Relaxed point defects in GaTe3Sr4As2Na (Cccm)

Each is one defect in a periodic cell, named by the atoms that it adds and removes. Nearby atoms may have rearranged, and its site needn't be the most stable one. Unless it was free, the lattice is the bulk crystal's, which may come from another functional.

One Te vacancy (As16Ga8Na8Sr32Te23), relaxed in r2SCAN+rVV10:
87
Lattice="13.1201 0 0 -19.6802 0 -12.967 9.8401 16.3614 0" pbc="T T T"
Te -16.261 3.312 -12.961
Te -9.686 3.308 -12.953
Sr -9.293 6.527 -12.954
Sr -2.75 6.535 -12.956
As -10.332 9.637 -12.963
Sr -7.086 9.83 -12.958
Sr -10.003 12.974 -12.964
Te -6.705 13.056 -12.965
Te -6.56 0.032 -12.948
Sr -6.396 3.404 -12.919
As -6.067 6.701 -12.947
As -3.784 9.615 -12.936
Ga -11.477 8.193 -11.17
Ga -4.968 8.124 -11.122
Na -3.27 10.099 -9.785
Sr -13.119 0.016 -9.725
Te -9.822 0.042 -9.724
Sr -6.557 0.035 -9.725
Te -3.294 0.041 -9.726
Te 0 3.314 -9.725
Sr -9.837 3.476 -9.722
Sr -3.283 3.475 -9.728
Na -6.558 5.845 -9.723
Na -0.002 6.274 -9.727
As -9.845 6.784 -9.738
As -3.282 6.783 -9.711
As -6.563 9.548 -9.727
As 0 9.572 -9.725
Na 3.278 10.114 -9.676
Sr -6.56 12.914 -9.726
Sr 0.001 12.917 -9.725
Te -3.28 13.075 -9.725
Te 3.28 13.101 -9.726
Ga 4.963 8.125 -8.331
Ga -1.644 8.191 -8.277
Te -6.558 0.029 -6.501
Sr -3.275 0 -6.48
Te 0.001 0.01 -6.482
Sr 3.278 0.005 -6.48
Te -3.434 3.306 -6.497
Te 3.141 3.313 -6.489
Sr -6.724 3.402 -6.531
Sr -0.164 3.399 -6.472
Sr -3.83 6.525 -6.493
Sr 2.747 6.536 -6.493
As -0.498 6.736 -6.483
As 6.065 6.702 -6.507
As -2.788 9.635 -6.485
As 3.784 9.615 -6.516
Sr 0.544 9.839 -6.475
Sr 7.087 9.829 -6.498
Sr 3.445 12.968 -6.487
Sr 10.003 12.974 -6.482
Te 0.145 13.06 -6.484
Te 6.703 13.055 -6.487
Ga -1.646 8.185 -4.689
Ga 4.922 8.178 -4.705
Te 6.559 3.31 -3.272
Te -3.28 0.008 -3.242
Sr 0.001 0.014 -3.236
Te 3.281 0.009 -3.242
Sr 6.56 0.008 -3.246
Te -0.001 3.314 -3.21
Sr 3.28 3.468 -3.242
Sr 9.84 3.462 -3.241
Na -0.001 6.273 -3.234
Na 6.548 6.272 -3.235
As 3.281 6.815 -3.242
As 9.84 6.807 -3.241
As 6.569 9.559 -3.249
As 13.114 9.559 -3.237
Na 3.281 10.097 -3.244
Na 9.841 10.113 -3.241
Sr 6.562 12.91 -3.243
Sr 13.12 12.912 -3.241
Te 3.281 13.066 -3.246
Te 9.841 13.077 -3.237
Ga 8.206 8.185 -1.795
Ga 14.76 8.178 -1.78
Sr 3.284 0.003 -0.004
Te 6.56 0.007 -0.002
Sr 9.837 0.002 -0.003
Sr 6.723 3.397 -0.011
As 7.057 6.736 0
Sr 6.017 9.838 -0.01
Sr 16.236 12.968 -0.002
Te 19.537 13.058 0.001
